Relaxed surfaces of Ni3Cu (Pm-3m)

Miller indices refer to the conventional cell with roughly a = 3.5 Å. A slab's termination, or an adsorbate's site, needn't be the most stable one. Unless it was free, the lattice is the bulk crystal's, which may come from another functional.

A (111) slab (5 Cu and 15 Ni atoms, net moment 8.3 μB), relaxed in RPBE:
20
Lattice="5.0607 0 0 2.5303 4.3827 0 0 0 22.404" pbc="T T F"
Cu 5.061 2.922 7.01
Ni 1.26 0.728 7.116
Ni 3.8 0.728 7.116
Ni 2.53 2.927 7.116
Ni 5.061 1.469 9.126
Ni 3.803 3.648 9.126
Ni 6.319 3.648 9.126
Cu 2.53 1.461 9.157
Cu 0 0 11.202
Ni 2.53 0 11.202
Ni 1.265 2.191 11.202
Ni 3.796 2.191 11.202
Cu 5.061 2.922 13.247
Ni 1.272 0.735 13.278
Ni 3.788 0.735 13.278
Ni 2.53 2.914 13.278
Ni 5.061 1.455 15.288
Ni 3.791 3.655 15.288
Ni 6.331 3.655 15.288
Cu 2.53 1.461 15.395

A (111) slab with F added as an adsorbate (15 Cu, 1 F and 45 Ni atoms, net moment 25.5 μB), relaxed in RPBE with the first 36 atoms held:
61
Lattice="7.591 4.3827 0 0 8.7653 0 0 0 22.404" pbc="T T F"
Cu 0 2.922 5.76
Cu 5.061 2.922 5.76
Cu 2.53 7.304 5.76
Ni 1.26 0.728 5.866
Ni 2.53 2.927 5.866
Ni 1.27 5.11 5.866
Ni 3.791 5.11 5.866
Ni 6.331 5.11 5.866
Ni 0 7.31 5.866
Ni 5.061 7.31 5.866
Ni 3.8 9.493 5.866
Ni 6.321 9.493 5.866
Ni 0 1.469 7.876
Cu 2.53 1.461 7.907
Ni 1.258 3.648 7.876
Ni 3.803 3.648 7.876
Ni 6.319 3.648 7.876
Cu 0 5.844 7.907
Cu 5.061 5.844 7.907
Ni 2.53 5.852 7.876
Ni 1.272 8.031 7.876
Ni 3.788 8.031 7.876
Ni 6.333 8.031 7.876
Ni 5.061 10.234 7.876
Cu 0 0 9.952
Ni 1.265 2.191 9.952
Ni 3.796 2.191 9.952
Ni 0 4.383 9.952
Cu 2.53 4.383 9.952
Ni 5.061 4.383 9.952
Ni 1.265 6.574 9.952
Ni 3.796 6.574 9.952
Ni 6.326 6.574 9.952
Ni 2.53 8.765 9.952
Cu 5.061 8.765 9.952
Ni 6.326 10.957 9.952
Ni 1.272 0.734 12.033
Ni 2.531 2.913 12.036
Cu 5.05 2.916 12.017
Ni 1.252 5.116 12.015
Ni 6.309 5.115 12.014
Cu 2.527 7.3 11.985
Ni 5.056 7.292 12.015
Cu 7.585 7.304 11.985
Ni 3.788 9.501 12.036
Ni 7.584 11.672 12.014
Ni 3.792 5.096 12.052
Ni 6.309 9.502 12.052
Ni 1.239 3.668 14.014
Ni 6.378 3.683 14.009
Ni 2.522 5.841 14.031
Ni 7.578 5.85 14.028
Ni 1.264 8.02 14.028
Ni 3.797 8.004 14.014
Ni 6.319 8.029 14.031
Cu 2.482 1.433 14.143
Ni 3.786 3.694 14.1
Cu 0.01 5.845 14.134
Cu 5.067 5.851 14.134
Ni 5.092 10.197 14.1
F 4.049 2.338 15.593

A (111) slab with F added as an adsorbate (15 Cu, 1 F and 45 Ni atoms, net moment 25.5 μB), relaxed in RPBE with the first 36 atoms held:
61
Lattice="7.591 4.3827 0 0 8.7653 0 0 0 22.404" pbc="T T F"
Cu 0 2.922 5.76
Cu 5.061 2.922 5.76
Cu 2.53 7.304 5.76
Ni 1.26 0.728 5.866
Ni 2.53 2.927 5.866
Ni 1.27 5.11 5.866
Ni 3.791 5.11 5.866
Ni 6.331 5.11 5.866
Ni 0 7.31 5.866
Ni 5.061 7.31 5.866
Ni 3.8 9.493 5.866
Ni 6.321 9.493 5.866
Ni 0 1.469 7.876
Cu 2.53 1.461 7.907
Ni 1.258 3.648 7.876
Ni 3.803 3.648 7.876
Ni 6.319 3.648 7.876
Cu 0 5.844 7.907
Cu 5.061 5.844 7.907
Ni 2.53 5.852 7.876
Ni 1.272 8.031 7.876
Ni 3.788 8.031 7.876
Ni 6.333 8.031 7.876
Ni 5.061 10.234 7.876
Cu 0 0 9.952
Ni 1.265 2.191 9.952
Ni 3.796 2.191 9.952
Ni 0 4.383 9.952
Cu 2.53 4.383 9.952
Ni 5.061 4.383 9.952
Ni 1.265 6.574 9.952
Ni 3.796 6.574 9.952
Ni 6.326 6.574 9.952
Ni 2.53 8.765 9.952
Cu 5.061 8.765 9.952
Ni 6.326 10.957 9.952
Ni 1.263 0.737 12.034
Cu 0 2.922 12.021
Ni 2.524 2.92 12.034
Cu 5.061 2.922 11.987
Ni 1.261 5.108 12.034
Ni 3.804 5.118 12.014
Ni 6.328 5.12 12.034
Ni 0 7.295 12.014
Cu 2.53 7.304 11.987
Ni 5.067 7.303 12.034
Ni 3.787 9.501 12.014
Ni 6.33 9.491 12.034
Ni 3.8 3.654 14.024
Ni 2.534 5.846 14.024
Ni 1.265 8.03 14.024
Ni 3.791 8.037 14.024
Ni 5.057 10.229 14.024
Ni 6.326 12.413 14.024
Ni 0 1.426 14.098
Ni 1.295 3.67 14.098
Cu 5.038 5.83 14.118
Cu 0 5.87 14.118
Ni 6.296 8.052 14.098
Cu 2.553 10.213 14.118
F 0 2.922 15.567

A (111) slab with F added as an adsorbate (15 Cu, 1 F and 45 Ni atoms, net moment 25.6 μB), relaxed in RPBE with the first 36 atoms held:
61
Lattice="7.591 4.3827 0 0 8.7653 0 0 0 22.404" pbc="T T F"
Cu 0 2.922 5.76
Cu 5.061 2.922 5.76
Cu 2.53 7.304 5.76
Ni 1.26 0.728 5.866
Ni 2.53 2.927 5.866
Ni 1.27 5.11 5.866
Ni 3.791 5.11 5.866
Ni 6.331 5.11 5.866
Ni 0 7.31 5.866
Ni 5.061 7.31 5.866
Ni 3.8 9.493 5.866
Ni 6.321 9.493 5.866
Ni 0 1.469 7.876
Cu 2.53 1.461 7.907
Ni 1.258 3.648 7.876
Ni 3.803 3.648 7.876
Ni 6.319 3.648 7.876
Cu 0 5.844 7.907
Cu 5.061 5.844 7.907
Ni 2.53 5.852 7.876
Ni 1.272 8.031 7.876
Ni 3.788 8.031 7.876
Ni 6.333 8.031 7.876
Ni 5.061 10.234 7.876
Cu 0 0 9.952
Ni 1.265 2.191 9.952
Ni 3.796 2.191 9.952
Ni 0 4.383 9.952
Cu 2.53 4.383 9.952
Ni 5.061 4.383 9.952
Ni 1.265 6.574 9.952
Ni 3.796 6.574 9.952
Ni 6.326 6.574 9.952
Ni 2.53 8.765 9.952
Cu 5.061 8.765 9.952
Ni 6.326 10.957 9.952
Ni 1.267 0.731 12.032
Cu 0 2.906 12.015
Ni 2.532 2.914 12.014
Cu 5.074 2.93 12.014
Ni 1.258 5.115 12.013
Ni 3.801 5.118 12.014
Ni 6.324 5.113 12.032
Ni 0 7.302 12.032
Cu 2.517 7.313 12.014
Ni 5.059 7.297 12.014
Ni 3.79 9.5 12.014
Ni 6.333 9.497 12.013
Ni 1.283 3.66 14.026
Ni 3.778 3.663 14.025
Ni 2.528 5.824 14.025
Ni 3.813 8.046 14.025
Ni 6.308 8.042 14.026
Ni 5.063 10.206 14.025
Ni 0 1.51 14.098
Cu 2.558 1.476 14.115
Ni 6.282 3.628 14.096
Cu 0 5.81 14.114
Cu 5.033 5.859 14.115
Ni 1.309 8.011 14.096
F 0 0 15.528
